Relaxed surfaces of COTi4 (I-4m2)

Miller indices refer to the conventional cell with roughly a = 4.2 Å, c = 8.8 Å. A slab's termination, or an adsorbate's site, needn't be the most stable one. Unless it was free, the lattice is the bulk crystal's, which may come from another functional.

A (001) slab (4 C, 4 O and 16 Ti atoms), relaxed in r2SCAN with the first 12 atoms held:
24
Lattice="4.1714 0 0 0 4.1714 0 0 0 30.5289" pbc="T T F"
Ti 0 2.086 11.789
C 2.086 2.086 11.926
Ti 2.086 0 12.062
Ti 2.086 2.086 13.988
O 2.086 0 14.145
Ti 0 0 14.301
Ti 2.086 0 16.228
C 0 0 16.364
Ti 0 2.086 16.501
Ti 0 0 18.427
O 0 2.086 18.584
Ti 2.086 2.086 18.74
C 0 0 7.314
Ti 2.086 0 7.571
Ti 0 2.086 7.694
Ti 0 0 9.572
O 0 2.086 9.741
Ti 2.086 2.086 9.821
Ti 0 2.086 20.74
C 2.086 2.086 20.751
Ti 2.086 0 20.91
Ti 2.086 2.086 22.788
Ti 0 0 22.871
O 2.086 0 23.134

A (100) slab (5 C, 5 O and 20 Ti atoms), relaxed in r2SCAN:
30
Lattice="4.1714 0 0 0 8.8775 0 0 0 23.0428" pbc="T T F"
C 0 8.852 7.184
O 2.086 2.23 7.271
Ti 2.086 4.327 7.448
Ti 0 6.812 7.431
Ti 2.086 0.171 7.506
Ti 0 2.026 7.495
Ti 2.086 2.337 9.444
Ti 0 4.566 9.408
Ti 2.086 6.512 9.401
Ti 0 8.777 9.423
C 2.086 4.422 9.454
O 0 6.667 9.469
C 0 0 11.521
Ti 2.086 0.128 11.521
Ti 0 2.065 11.521
O 2.086 2.223 11.521
Ti 2.086 4.3 11.521
Ti 0 6.83 11.521
Ti 2.086 2.337 13.598
C 2.086 4.422 13.589
Ti 0 4.566 13.635
Ti 2.086 6.512 13.642
O 0 6.667 13.574
Ti 0 8.777 13.62
Ti 2.086 0.171 15.537
Ti 0 2.026 15.547
Ti 2.086 4.327 15.595
Ti 0 6.812 15.612
O 2.086 2.23 15.771
C 0 8.852 15.859

A (101) slab (4 C, 4 O and 16 Ti atoms), relaxed in r2SCAN with the first 9 atoms held:
24
Lattice="4.1714 0 0 -2.0857 4.9044 0 0 0 28.9158" pbc="T T F"
Ti 0 4.394 12.194
C 2.086 1.356 13.071
Ti 0 1.48 13.129
Ti 2.086 3.224 13.949
O 0 3.365 14.015
Ti 2.086 0.346 14.901
Ti 0 2.62 15.969
C 0 4.487 16.847
Ti 2.086 4.611 16.905
Ti 2.086 4.198 7.551
Ti 2.086 1.169 8.488
C 2.086 3.104 9.202
Ti 0 3.26 9.314
Ti 0 0.083 10.183
O 2.086 0.228 10.28
Ti 2.086 2.137 11.109
Ti 2.086 1.457 17.742
O 0 1.582 17.789
Ti 0 3.48 18.651
Ti 0 0.904 19.795
Ti 2.086 2.932 20.487
C 0 2.744 20.696
Ti 0 4.617 21.281
O 2.086 4.643 21.482

A (105) slab (7 C, 7 O and 28 Ti atoms), relaxed in r2SCAN with the first 15 atoms held:
42
Lattice="4.1714 0 0 -2.0857 11.3338 0 0 0 25.8532" pbc="T T F"
Ti 2.086 2.488 11.296
C 2.086 7.134 11.56
Ti 0 7.188 11.686
Ti 0 0.447 11.825
O 2.086 0.508 11.968
Ti 2.086 5.162 12.251
Ti 0 9.984 12.929
C 2.086 3.296 13.194
Ti 0 3.35 13.32
Ti 2.086 7.942 13.458
O 0 8.003 13.602
Ti 2.086 1.323 13.885
Ti 0 6.146 14.563
C 0 10.792 14.827
Ti 2.086 10.845 14.953
Ti 0 5.308 7.631
C 0 3.447 8.134
Ti 2.086 10.09 8.135
Ti 2.086 3.613 8.516
O 2.086 8.186 8.663
Ti 0 8.192 8.844
Ti 0 1.664 9.172
Ti 2.086 6.357 9.602
C 2.086 11.033 9.888
Ti 0 11.034 10.02
Ti 0 4.351 10.209
O 2.086 4.378 10.39
Ti 2.086 9.045 10.686
Ti 2.086 4.043 15.141
O 0 4.107 15.244
Ti 0 8.825 15.569
Ti 0 2.218 16.345
C 0 6.922 16.481
Ti 2.086 6.946 16.627
Ti 2.086 0.252 16.708
O 0 0.287 16.947
Ti 0 4.942 17.088
Ti 2.086 9.692 17.467
C 0 3.18 18.148
Ti 2.086 3.307 18.153
Ti 0 7.894 18.231
O 2.086 8.034 18.48
